Relaxed crystal structures

Sc3Se2S (Immm), relaxed in r2SCAN+rVV10:
{"group": "Immm", "cell": {"a": 3.792, "b": 5.326, "c": 11.476}, "sites": [["Sc", "2a", 0, 0, 0], ["Sc", "4i", 0, 0, 0.3541], ["Se", "4j", 0.5, 0, 0.1721], ["S", "2d", 0.5, 0, 0.5]]}

Sc2HfS4 (Cmmm), relaxed in r2SCAN+rVV10:
{"group": "Cmmm", "cell": {"a": 7.361, "b": 10.225, "c": 3.622}, "sites": [["Sc", "4e", 0.25, 0.25, 0], ["Hf", "2c", 0.5, 0, 0.5], ["S", "4g", 0.2534, 0, 0], ["S", "4j", 0, 0.2469, 0.5]]}

Sc5GaS4 (I4/m), relaxed in r2SCAN+rVV10:
{"group": "I4/m", "cell": {"a": 8.318, "c": 5.261}, "sites": [["Sc", "2a", 0, 0, 0], ["Sc", "8h", 0.1996, 0.4008, 0], ["Ga", "2b", 0, 0, 0.5], ["S", "8h", 0.1001, 0.6982, 0]]}

Sc2S (R-3m), relaxed in r2SCAN+rVV10:
{"group": "R-3m", "cell": {"a": 3.544, "c": 16.874}, "sites": [["S", "3a", 0, 0, 0], ["Sc", "6c", 0, 0, 0.2454]]}

Sc2SbS (R-3m), relaxed in PBEsol:
{"group": "R-3m", "cell": {"a": 3.812, "c": 19.488}, "sites": [["S", "3a", 0, 0, 0], ["Sb", "3b", 0, 0, 0.5], ["Sc", "6c", 0, 0, 0.2615]]}
